Relaxed structures: R3m BaTiO3(11-20) on Fm-3m HfO2(110)

3 cells of BaTiO3(11-20) on 4 of HfO2(110), with [2-201] along [1-10]; the film is strained by +2.9% and +2.6% in the plane and −0.9% along its normal. The learned potential PET-MAD placed the film on the substrate, for up to three pairs of terminations. DFT then relaxed up to 6 Å on each side of the interface, with the rest of the substrate held and the rest of the film rigid, and the same atoms of each slab alone.

The interface (21 Ba, 44 Hf, 151 O and 21 Ti atoms), relaxed in r2SCAN+rVV10:
237
Lattice="7.1247 0 0 0 10.0759 0 0 0 53.76" pbc="T T F"
O 1.782 1.212 7.434
O 5.344 1.212 7.434
O 1.782 3.824 7.431
O 5.344 3.824 7.431
O 1.782 6.25 7.434
O 5.344 6.25 7.434
O 1.782 8.862 7.431
O 5.344 8.862 7.431
Hf 0.001 5.034 7.689
Hf 3.563 5.034 7.689
Hf 0.001 10.072 7.689
Hf 3.563 10.072 7.689
Hf 1.783 2.517 9.086
Hf 5.345 2.517 9.086
Hf 1.783 7.554 9.086
Hf 5.345 7.554 9.086
O 0.001 1.262 9.258
O 3.563 1.262 9.258
O 0.002 3.763 9.257
O 3.564 3.763 9.257
O 0.001 6.3 9.258
O 3.563 6.3 9.258
O 0.002 8.801 9.257
O 3.564 8.801 9.257
O 1.782 1.262 11.038
O 5.344 1.262 11.038
O 1.782 3.783 11.038
O 5.344 3.783 11.038
O 1.782 6.3 11.038
O 5.344 6.3 11.038
O 1.782 8.821 11.038
O 5.344 8.821 11.038
Hf 3.561 0 11.11
Hf 7.124 0 11.11
Hf 3.561 5.038 11.11
Hf 7.124 5.038 11.11
O 0 1.259 12.824
O 3.562 1.259 12.824
Hf 1.781 2.519 12.824
Hf 5.343 2.519 12.824
O 0 3.779 12.824
O 3.562 3.779 12.824
O 0 6.297 12.824
O 3.562 6.297 12.824
Hf 1.781 7.557 12.824
Hf 5.343 7.557 12.824
O 0 8.816 12.824
O 3.562 8.816 12.824
Hf 0 0 14.605
Hf 3.562 0 14.605
O 1.781 1.259 14.605
O 5.343 1.259 14.605
O 1.781 3.779 14.605
O 5.343 3.779 14.605
Hf 0 5.038 14.605
Hf 3.562 5.038 14.605
O 1.781 6.297 14.605
O 5.343 6.297 14.605
O 1.781 8.816 14.605
O 5.343 8.816 14.605
O 0 1.259 16.386
O 3.562 1.259 16.386
Hf 1.781 2.519 16.386
Hf 5.343 2.519 16.386
O 0 3.779 16.386
O 3.562 3.779 16.386
O 0 6.297 16.386
O 3.562 6.297 16.386
Hf 1.781 7.557 16.386
Hf 5.343 7.557 16.386
O 0 8.816 16.386
O 3.562 8.816 16.386
Hf 0 0 18.167
Hf 3.562 0 18.167
O 1.781 1.259 18.167
O 5.343 1.259 18.167
O 1.781 3.779 18.167
O 5.343 3.779 18.167
Hf 0 5.038 18.167
Hf 3.562 5.038 18.167
O 1.781 6.297 18.167
O 5.343 6.297 18.167
O 1.781 8.816 18.167
O 5.343 8.816 18.167
O 0 1.259 19.948
O 3.562 1.259 19.948
Hf 1.781 2.519 19.948
Hf 5.343 2.519 19.948
O 0 3.779 19.948
O 3.562 3.779 19.948
O 0 6.297 19.948
O 3.562 6.297 19.948
Hf 1.781 7.557 19.948
Hf 5.343 7.557 19.948
O 0 8.816 19.948
O 3.562 8.816 19.948
O 5.324 1.018 21.532
O 5.316 6.029 21.498
O 1.745 3.643 21.699
Hf 7.097 5.066 21.742
O 1.729 8.674 21.701
Hf 3.626 10.032 21.651
Hf 7.101 10.062 21.702
O 1.858 1.118 21.817
Hf 3.574 5.014 21.752
O 5.431 8.619 21.806
O 1.808 6.162 21.851
O 5.354 3.596 21.981
O 7.011 1.39 23.359
Hf 1.789 2.456 23.429
O 6.907 6.449 23.422
O 3.527 8.993 23.424
O 3.776 6.513 23.51
O 3.749 1.476 23.622
Hf 1.829 7.651 23.57
O 0.121 8.944 23.635
O 0.219 3.878 23.815
O 3.241 3.985 23.772
Hf 5.362 7.828 23.752
Hf 5.44 2.664 23.922
O 1.731 6.129 24.996
Hf 3.487 0.187 25.215
O 1.668 1.44 25.238
Hf 7.026 5.29 25.238
Hf 3.673 5.409 25.234
Hf 0.035 0.102 25.265
O 5.258 9.161 25.279
O 5.252 4.081 25.398
O 2.076 8.833 25.367
O 5.812 1.559 25.641
O 5.421 6.56 25.589
O 0.578 4.49 27.004
O 3.383 0.724 27.153
O 3.117 5.746 27.178
O 0.325 9.482 27.17
Ba 0.696 1.966 28.073
Ba 2.879 8.431 28.17
Ti 1.701 5.3 28.335
O 3.109 3.205 28.422
Ba 5.307 5.045 28.409
O 0.681 6.802 28.428
Ti 4.051 1.661 28.594
Ti 6.593 8.722 28.592
O 5.345 10.005 28.671
O 5.499 2.526 29.619
O 5.31 7.482 29.654
O 0.639 4.22 29.767
O 2.976 5.91 29.848
O 2.961 0.866 29.862
O 0.619 9.26 29.879
Ti 6.597 3.541 31.116
O 5.429 4.949 31.144
Ti 4.128 6.937 31.081
O 3.034 8.386 31.142
O 0.661 1.657 31.194
Ba 2.982 3.52 31.185
Ba 0.6 6.794 31.207
Ba 5.345 0.114 31.269
Ti 1.761 0.216 31.253
O 0.583 4.176 32.537
O 5.349 7.564 32.508
O 2.934 0.824 32.589
O 5.302 2.489 32.577
O 2.944 5.884 32.618
O 0.601 9.26 32.61
Ba 0.608 1.795 33.975
Ti 4.191 1.893 33.974
O 3.022 3.32 33.976
Ba 5.358 5.153 33.975
Ti 1.816 5.252 33.974
O 0.647 6.678 33.976
Ba 2.983 8.512 33.975
Ti 6.566 8.61 33.974
O 5.397 10.037 33.976
O 2.931 0.83 35.397
O 5.304 2.513 35.362
O 0.556 4.189 35.397
O 2.929 5.872 35.362
O 5.306 7.548 35.397
O 0.554 9.23 35.362
Ba 5.358 0.115 36.778
Ti 1.816 0.214 36.777
O 0.647 1.64 36.779
Ba 2.983 3.474 36.778
Ti 6.566 3.572 36.777
O 5.397 4.999 36.779
Ba 0.608 6.832 36.778
Ti 4.191 6.931 36.777
O 3.022 8.357 36.779
O 2.929 0.834 38.165
O 5.306 2.51 38.199
O 0.554 4.192 38.165
O 2.931 5.868 38.199
O 5.304 7.551 38.165
O 0.556 9.227 38.199
Ba 0.608 1.795 39.581
Ti 4.191 1.893 39.58
O 3.022 3.32 39.582
Ba 5.358 5.153 39.581
Ti 1.816 5.252 39.58
O 0.647 6.678 39.582
Ba 2.983 8.512 39.581
Ti 6.566 8.61 39.58
O 5.397 10.037 39.582
O 2.931 0.83 41.002
O 5.304 2.513 40.968
O 0.556 4.189 41.002
O 2.929 5.872 40.968
O 5.306 7.548 41.002
O 0.554 9.23 40.968
Ba 5.338 0.106 42.348
Ba 2.963 3.465 42.348
Ba 0.588 6.824 42.348
Ti 1.811 0.226 42.412
O 0.644 1.648 42.41
Ti 6.56 3.584 42.412
O 5.394 5.007 42.41
Ti 4.186 6.943 42.412
O 3.019 8.365 42.41
O 5.297 2.511 43.664
O 2.922 5.87 43.664
O 0.547 9.229 43.664
O 2.852 0.755 43.876
O 0.477 4.114 43.876
O 5.227 7.472 43.876
Ti 4.31 1.954 45.081
O 2.928 3.275 45.139
Ti 1.935 5.313 45.081
O 0.553 6.634 45.139
Ti 6.685 8.672 45.081
O 5.303 9.992 45.139
Ba 0.572 1.766 45.288
Ba 5.322 5.125 45.288
Ba 2.947 8.483 45.288
O 5.37 2.551 46.317
O 2.996 5.91 46.317
O 0.621 9.268 46.317

The strained slab of R3m BaTiO3(11-20) alone (21 Ba, 63 O and 21 Ti atoms), relaxed in r2SCAN+rVV10:
105
Lattice="7.1247 0 0 0 10.0759 0 0 0 33.6" pbc="T T F"
O 2.723 5.734 7.237
O 5.636 2.622 7.318
O 0.691 9.341 7.323
Ba 0.8 1.79 8.303
Ba 5.093 5.05 8.255
O 3.152 3.023 8.441
Ba 2.983 8.491 8.369
O 5.27 9.985 8.382
Ti 4.566 1.842 8.455
O 0.42 6.81 8.497
Ti 6.732 8.695 8.51
Ti 1.684 5.446 8.588
O 0.512 4.151 9.624
O 5.159 7.493 9.744
O 2.895 0.653 9.807
O 2.849 5.914 9.906
O 5.423 2.427 9.968
O 0.505 9.261 9.969
O 5.386 4.969 11.138
Ti 1.833 0.217 11.227
O 0.703 1.683 11.205
Ba 3.003 3.425 11.203
Ti 6.57 3.563 11.166
Ti 4.157 6.941 11.202
O 2.969 8.339 11.242
Ba 5.346 0.093 11.275
Ba 0.542 6.843 11.304
O 0.581 4.213 12.525
O 2.977 0.836 12.607
O 5.316 7.544 12.571
O 5.334 2.526 12.671
O 2.945 5.846 12.665
O 0.563 9.228 12.681
Ba 0.61 1.794 14.028
Ti 4.193 1.893 14.028
O 3.024 3.319 14.03
Ba 5.36 5.153 14.028
Ti 1.818 5.252 14.028
O 0.649 6.678 14.03
Ba 2.985 8.512 14.028
Ti 6.568 8.61 14.028
O 5.399 10.037 14.03
O 5.306 2.513 15.416
O 2.931 5.872 15.416
O 0.556 9.23 15.416
O 2.933 0.83 15.45
O 0.558 4.189 15.45
O 5.308 7.547 15.45
Ba 5.36 0.115 16.831
Ti 1.818 0.214 16.831
O 0.649 1.64 16.833
Ba 2.985 3.474 16.831
Ti 6.568 3.572 16.831
O 5.399 4.999 16.833
Ba 0.61 6.832 16.831
Ti 4.193 6.931 16.831
O 3.024 8.357 16.833
O 2.931 0.834 18.219
O 0.556 4.192 18.219
O 5.306 7.551 18.219
O 5.308 2.509 18.253
O 2.933 5.868 18.253
O 0.558 9.227 18.253
Ba 0.61 1.794 19.634
Ti 4.193 1.893 19.634
O 3.024 3.319 19.636
Ba 5.36 5.153 19.634
Ti 1.818 5.252 19.634
O 0.649 6.678 19.636
Ba 2.985 8.512 19.634
Ti 6.568 8.61 19.634
O 5.399 10.037 19.636
O 5.306 2.513 21.022
O 2.931 5.872 21.022
O 0.556 9.23 21.022
O 2.933 0.83 21.056
O 0.558 4.189 21.056
O 5.308 7.547 21.056
Ba 5.34 0.106 22.401
Ba 2.965 3.465 22.401
Ba 0.59 6.823 22.401
Ti 1.812 0.225 22.465
O 0.646 1.648 22.463
Ti 6.562 3.584 22.465
O 5.396 5.006 22.463
Ti 4.187 6.943 22.465
O 3.021 8.365 22.463
O 5.298 2.511 23.718
O 2.924 5.87 23.718
O 0.549 9.228 23.718
O 2.854 0.755 23.93
O 0.479 4.113 23.93
O 5.229 7.472 23.93
Ti 4.312 1.954 25.135
Ti 1.937 5.313 25.135
Ti 6.687 8.671 25.135
O 2.93 3.275 25.193
O 0.555 6.634 25.193
O 5.305 9.992 25.193
Ba 0.574 1.766 25.342
Ba 5.324 5.124 25.342
Ba 2.949 8.483 25.342
O 5.372 2.551 26.371
O 2.997 5.91 26.371
O 0.623 9.268 26.371
